Relaxed surfaces of ZrTaN (P4/nmm)

Miller indices refer to the conventional cell with roughly a = 3.3 Å, c = 15.8 Å. A slab's termination, or an adsorbate's site, needn't be the most stable one. Unless it was free, the lattice is the bulk crystal's, which may come from another functional.

A (001) slab (4 N, 4 Ta and 4 Zr atoms), relaxed in r2SCAN:
12
Lattice="3.2786 0 0 0 3.2786 0 0 0 28.6277" pbc="T T F"
N 2.459 2.459 7.496
Zr 0.82 0.82 7.637
N 0.82 0.82 9.705
Zr 2.459 2.459 9.876
Ta 0.82 0.82 11.887
Ta 2.459 2.459 13.496
Ta 0.82 0.82 15.131
Ta 2.459 2.459 16.74
Zr 0.82 0.82 18.752
N 2.459 2.459 18.922
Zr 2.459 2.459 20.991
N 0.82 0.82 21.131
